Relaxed structures: Fd-3m LaMg2(100) on P4/mmm BaNb4O6(001)

1 cell of LaMg2(100) on 2 of BaNb4O6(001), with [01-1] along [110]; the film is strained by −4.5% and −4.5% in the plane and +3.0% along its normal. The learned potential PET-MAD placed the film on the substrate, for up to three pairs of terminations. DFT then relaxed up to 6 Å on each side of the interface, with the rest of the substrate held and the rest of the film rigid, and the same atoms of each slab alone.

The interface (4 Ba, 6 La, 12 Mg, 16 Nb and 24 O atoms), relaxed in r2SCAN+rVV10:
62
Lattice="4.1809 4.1809 0 -4.1809 4.1809 0 0 0 43.2" pbc="T T F"
O 2.086 2.09 7.417
O 2.086 6.27 7.417
Ba -4.179 4.182 7.524
Ba 0.002 4.182 7.524
O 0 2.092 9.363
O -2.093 4.18 9.363
O 2.088 4.18 9.363
O 0 6.273 9.363
Nb -2.09 2.091 9.457
Nb 2.091 2.091 9.457
Nb -0.002 2.088 11.496
Nb -2.089 4.183 11.496
O 0 4.178 11.471
Nb 2.092 4.183 11.496
Nb -0.002 6.269 11.496
O -0.001 8.359 11.471
Nb -2.09 2.09 13.511
Nb 2.09 2.09 13.511
O 0 2.09 13.602
O -2.09 4.181 13.602
O 2.09 4.181 13.602
O 0 6.271 13.602
Ba 0 0 15.589
O -2.09 2.09 15.589
O 2.09 2.09 15.589
Ba 0 4.181 15.589
O 0 2.093 17.586
O -2.088 4.181 17.586
O 2.088 4.181 17.586
O 0 6.269 17.586
Nb -2.09 2.09 17.682
Nb 2.09 2.09 17.684
Nb -0.003 2.085 19.67
Nb -2.096 4.178 19.669
Nb 2.096 4.184 19.669
Nb 0.003 6.277 19.669
O 0 0 19.804
O 0 4.181 19.805
Nb -2.091 2.091 21.738
Nb -2.089 6.27 21.733
O 0.003 2.148 21.825
O -2.034 4.183 21.825
O 2.032 4.178 21.825
O -0.002 6.214 21.825
Mg 0.001 4.18 22.516
La 4.176 4.185 23.372
Mg -1.076 3.127 25.074
Mg 1.054 5.257 25.074
La 2.081 2.101 26.096
Mg -1.041 1.041 27.247
Mg -3.158 3.158 27.251
La -0.009 4.19 28.411
Mg 1.036 1.054 29.545
Mg 3.128 3.145 29.545
La -2.102 2.102 30.581
Mg 1.035 3.142 31.76
Mg -1.052 5.23 31.756
La 4.144 4.212 32.917
Mg -1.063 3.139 33.985
Mg 1.035 5.233 33.986
La -2.073 6.245 34.975
Mg 3.288 5.067 36.011

The strained slab of Fd-3m LaMg2(100) alone (6 La and 12 Mg atoms), relaxed in r2SCAN+rVV10:
18
Lattice="4.1809 4.1809 0 -4.1809 4.1809 0 0 0 26.88" pbc="T T F"
Mg -1.14 5.319 6.817
La 4.134 4.226 7.857
Mg -1.064 3.147 8.914
Mg 1.035 5.246 8.914
La -2.083 6.268 9.957
Mg -1.043 1.047 11.14
Mg -3.159 3.163 11.161
La -0.011 4.195 12.318
Mg 1.041 1.055 13.447
Mg 3.133 3.147 13.448
La -2.098 2.104 14.483
Mg 1.04 3.143 15.663
Mg -1.048 5.231 15.658
La -0.032 0.033 16.82
Mg -1.058 3.141 17.887
Mg 1.04 5.234 17.888
La -2.068 6.247 18.877
Mg -0.888 0.888 19.914

The interface (4 Ba, 6 La, 12 Mg, 16 Nb and 24 O atoms), relaxed in r2SCAN+rVV10:
62
Lattice="4.1809 4.1809 0 -4.1809 4.1809 0 0 0 43.2" pbc="T T F"
O 2.086 2.09 7.537
O 2.086 6.27 7.537
Ba -4.179 4.182 7.645
Ba 0.002 4.182 7.645
O 0 2.092 9.483
O -2.093 4.18 9.483
O 2.088 4.18 9.483
O 0 6.273 9.483
Nb -2.09 2.091 9.577
Nb 2.091 2.091 9.577
Nb -0.002 2.088 11.616
Nb -2.089 4.183 11.616
O 0 4.178 11.591
Nb 2.092 4.183 11.616
Nb -0.002 6.269 11.616
O -0.001 8.359 11.591
Nb -2.09 2.09 13.631
Nb 2.09 2.09 13.631
O 0 2.09 13.723
O -2.09 4.181 13.723
O 2.09 4.181 13.723
O 0 6.271 13.723
Ba 0 0 15.709
O -2.09 2.09 15.709
O 2.09 2.09 15.709
Ba 0 4.181 15.709
O 0 2.093 17.699
O -2.089 4.181 17.699
O 2.089 4.182 17.699
O 0 6.27 17.699
Nb -2.091 2.091 17.79
Nb 2.09 2.091 17.793
O 0 0.001 19.814
Nb -0.001 2.083 19.799
Nb -2.099 4.181 19.799
O 0 4.181 19.828
Nb 2.099 4.182 19.799
Nb 0 6.28 19.799
Nb -2.091 2.091 21.844
Nb 2.089 2.091 21.816
O -0.002 2.151 21.911
O -2.031 4.181 21.911
O 2.03 4.183 21.912
O 0.001 6.213 21.911
La -0.002 4.183 23.349
Mg 1.061 1.067 24.701
Mg 3.126 3.132 24.694
La -2.086 2.098 26.02
Mg 1.036 3.158 26.94
Mg -1.035 5.228 26.944
La -0.006 0.017 27.875
Mg -1.047 3.151 29.22
Mg 1.042 5.24 29.219
La 2.087 2.106 30.349
Mg -1.053 1.06 31.447
Mg -3.136 3.146 31.449
La -0.008 4.194 32.618
Mg 1.035 1.054 33.654
Mg 3.132 3.15 33.654
La -2.098 2.105 34.761
Mg 1.042 3.145 35.821
Mg -1.052 5.242 35.816

The strained slab of Fd-3m LaMg2(100) alone (6 La and 12 Mg atoms), relaxed in r2SCAN+rVV10:
18
Lattice="4.1809 4.1809 0 -4.1809 4.1809 0 0 0 25.6" pbc="T T F"
La -0.012 4.328 6.778
Mg 0.971 1.13 7.61
Mg 3.104 3.263 7.638
La -2.159 2.18 8.733
Mg 0.968 3.239 9.877
Mg -1.104 5.311 9.878
La -0.065 0.098 11.039
Mg -1.112 3.232 12.151
Mg 0.977 5.321 12.151
La 2.021 2.187 13.281
Mg -1.119 1.141 14.378
Mg -3.202 3.227 14.38
La -0.073 4.275 15.549
Mg 0.969 1.134 16.585
Mg 3.067 3.231 16.585
La -2.163 2.186 17.692
Mg -1.118 5.323 18.748
Mg 0.977 3.226 18.752

The interface (4 Ba, 6 La, 12 Mg, 16 Nb and 24 O atoms), relaxed in r2SCAN+rVV10:
62
Lattice="4.1809 4.1809 0 -4.1809 4.1809 0 0 0 43.2" pbc="T T F"
O 2.086 2.09 7.584
O 2.086 6.27 7.584
Ba -4.179 4.182 7.691
Ba 0.002 4.182 7.691
O 0 2.092 9.53
O -2.093 4.18 9.53
O 2.088 4.18 9.53
O 0 6.273 9.53
Nb -2.09 2.091 9.624
Nb 2.091 2.091 9.624
O 0 4.178 11.638
O -0.001 8.359 11.638
Nb -0.002 2.088 11.662
Nb -2.089 4.183 11.663
Nb 2.092 4.183 11.663
Nb -0.002 6.269 11.662
Nb -2.09 2.09 13.678
Nb 2.09 2.09 13.678
O 0 2.09 13.769
O -2.09 4.181 13.769
O 2.09 4.181 13.769
O 0 6.271 13.769
Ba 0 0 15.756
O -2.09 2.09 15.756
O 2.09 2.09 15.756
Ba 0 4.181 15.756
O 0 2.093 17.744
O -2.091 4.181 17.749
O 2.088 4.181 17.743
O 0 6.272 17.749
Nb -2.09 2.09 17.828
Nb -2.09 6.27 17.841
Nb -0.017 2.089 19.843
O 0.002 4.179 19.848
Nb 2.091 4.198 19.843
O -0.001 0.001 19.86
Nb -2.093 4.165 19.853
Nb 0.015 6.274 19.853
Nb 2.08 2.101 21.767
Nb -2.116 2.115 21.916
O 0.001 2.088 21.96
O -2.03 4.187 21.971
O 2.092 4.18 21.96
O -0.007 6.21 21.971
Mg 0.296 1.739 23.947
Mg 2.442 3.884 23.947
La -0.698 4.879 24.057
Mg -1.865 1.865 25.868
Mg -3.904 3.903 26.065
La 1.31 2.87 27.031
Mg -1.804 3.912 28.184
Mg 0.27 5.985 28.185
La -0.775 0.777 29.346
Mg 0.269 3.912 30.472
Mg -1.82 6.002 30.47
La 1.313 7.047 31.518
Mg 0.269 1.82 32.685
Mg 2.357 3.907 32.686
La -0.782 4.955 33.825
Mg 2.342 6.012 34.934
Mg 0.276 8.078 34.936
La 1.314 2.854 35.765

The strained slab of Fd-3m LaMg2(100) alone (6 La and 12 Mg atoms), relaxed in r2SCAN+rVV10:
18
Lattice="4.1809 4.1809 0 -4.1809 4.1809 0 0 0 25.6" pbc="T T F"
Mg 0.354 1.747 6.789
Mg 2.448 3.843 6.789
La -0.688 4.886 7.825
Mg -1.741 1.757 8.973
Mg -3.817 3.832 8.972
La 1.403 2.794 10.02
Mg -1.724 3.847 11.18
Mg 0.35 5.924 11.181
La -0.686 0.705 12.338
Mg 0.358 3.84 13.464
Mg -1.732 5.93 13.463
La -2.779 2.794 14.511
Mg 0.358 1.747 15.678
Mg 2.445 3.835 15.679
La -0.693 4.883 16.818
Mg -1.75 1.759 17.927
Mg -3.816 3.825 17.929
La 1.403 2.782 18.758
